Relaxed crystal structures

Ti6AgHg (Pm-3), relaxed in r2SCAN+rVV10:
{"group": "Pm-3", "cell": {"a": 5.131}, "sites": [["Ag", "1a", 0, 0, 0], ["Hg", "1b", 0.5, 0.5, 0.5], ["Ti", "6f", 0.2478, 0, 0.5]]}

Hf6AgHg (Pm-3), relaxed in r2SCAN+rVV10:
{"group": "Pm-3", "cell": {"a": 5.473}, "sites": [["Ag", "1a", 0, 0, 0], ["Hg", "1b", 0.5, 0.5, 0.5], ["Hf", "6f", 0.2487, 0, 0.5]]}

Ti4Nb2AgHg (Pmmm), relaxed in r2SCAN+rVV10:
{"group": "Pmmm", "cell": {"a": 5.175, "b": 5.164, "c": 5.165}, "sites": [["Ag", "1a", 0, 0, 0], ["Hg", "1h", 0.5, 0.5, 0.5], ["Ti", "2j", 0.2467, 0, 0.5], ["Ti", "2o", 0.5, 0.2489, 0], ["Nb", "2r", 0, 0.5, 0.2474]]}

Th4AgHg (I422), relaxed in r2SCAN+rVV10:
{"group": "I422", "cell": {"a": 7.677, "c": 5.762}, "sites": [["Ag", "2a", 0, 0, 0], ["Hg", "2b", 0, 0, 0.5], ["Th", "8j", 0.1544, 0.6544, 0.25]]}

Hf2Zr4AgHg (Pmmm), relaxed in r2SCAN+rVV10:
{"group": "Pmmm", "cell": {"a": 5.502, "b": 5.499, "c": 5.559}, "sites": [["Ag", "1a", 0, 0, 0], ["Hg", "1h", 0.5, 0.5, 0.5], ["Zr", "2j", 0.2468, 0, 0.5], ["Zr", "2o", 0.5, 0.25, 0], ["Hf", "2r", 0, 0.5, 0.2488]]}

Zr15Ag2Hg2Sn (P42/m), relaxed in r2SCAN+rVV10:
{"group": "P4_2/m", "cell": {"a": 12.413, "c": 5.558}, "sites": [["Sn", "2d", 0.5, 0, 0], ["Hg", "4j", 0.0988, 0.2006, 0], ["Ag", "4j", 0.3011, 0.6, 0], ["Zr", "4j", 0.2498, 0.0004, 0], ["Zr", "4j", 0.6503, 0.798, 0], ["Zr", "4j", 0.0523, 0.6006, 0], ["Zr", "4j", 0.4504, 0.3999, 0], ["Zr", "4j", 0.8474, 0.2004, 0], ["Zr", "2e", 0, 0, 0.25], ["Zr", "8k", 0.401, 0.7983, 0.2516]]}

Zr15Ag2Hg2Sb (P42/m), relaxed in r2SCAN+rVV10:
{"group": "P4_2/m", "cell": {"a": 12.4, "c": 5.558}, "sites": [["Sb", "2d", 0.5, 0, 0], ["Hg", "4j", 0.0989, 0.2003, 0], ["Ag", "4j", 0.3013, 0.6001, 0], ["Zr", "4j", 0.2504, -0.0002, 0], ["Zr", "4j", 0.6497, 0.7977, 0], ["Zr", "4j", 0.0522, 0.6013, 0], ["Zr", "4j", 0.4506, 0.3998, 0], ["Zr", "4j", 0.847, 0.2006, 0], ["Zr", "2e", 0, 0, 0.25], ["Zr", "8k", 0.4015, 0.7989, 0.2522]]}

Zr14NbAg2Hg2Sn (P42/m), relaxed in r2SCAN+rVV10:
{"group": "P4_2/m", "cell": {"a": 12.373, "c": 5.528}, "sites": [["Sn", "2d", 0.5, 0, 0], ["Hg", "4j", 0.0981, 0.1986, 0], ["Ag", "4j", 0.3002, 0.5999, 0], ["Zr", "4j", 0.2445, 0.0018, 0], ["Zr", "4j", 0.6498, 0.7982, 0], ["Zr", "4j", 0.0525, 0.6006, 0], ["Zr", "4j", 0.4504, 0.3995, 0], ["Zr", "4j", 0.8525, 0.197, 0], ["Nb", "2e", 0, 0, 0.25], ["Zr", "8k", 0.399, 0.799, 0.2515]]}

Hf4AgHg (P4/mmm), relaxed in r2SCAN+rVV10:
{"group": "P4/mmm", "cell": {"a": 3.232, "c": 11.894}, "sites": [["Ag", "1a", 0, 0, 0], ["Hg", "1d", 0.5, 0.5, 0.5], ["Hf", "2h", 0.5, 0.5, 0.1612], ["Hf", "2g", 0, 0, 0.3315]]}

Zr15Ag2Hg2Sb (R-3c), relaxed in r2SCAN+rVV10:
{"group": "R-3c", "cell": {"a": 7.846, "c": 48.075}, "sites": [["Sb", "6b", 0, 0, 0], ["Hg", "12c", 0, 0, 0.0999], ["Ag", "12c", 0, 0, 0.2], ["Zr", "18e", 0.2488, 0, 0.25], ["Zr", "36f", -0.0029, 0.2492, 0.0499], ["Zr", "36f", 0.3361, 0.4185, 0.0166]]}

Zr15Ag2Hg2Sb (R-3m), relaxed in r2SCAN+rVV10:
{"group": "R-3m", "cell": {"a": 6.22, "c": 38.142}, "sites": [["Sb", "3a", 0, 0, 0], ["Hg", "6c", 0, 0, 0.2002], ["Ag", "6c", 0, 0, 0.4001], ["Zr", "9e", 0.5, 0, 0], ["Zr", "18h", 0.4993, 0.5007, 0.2002], ["Zr", "18h", 0.5013, 0.4987, 0.3998]]}
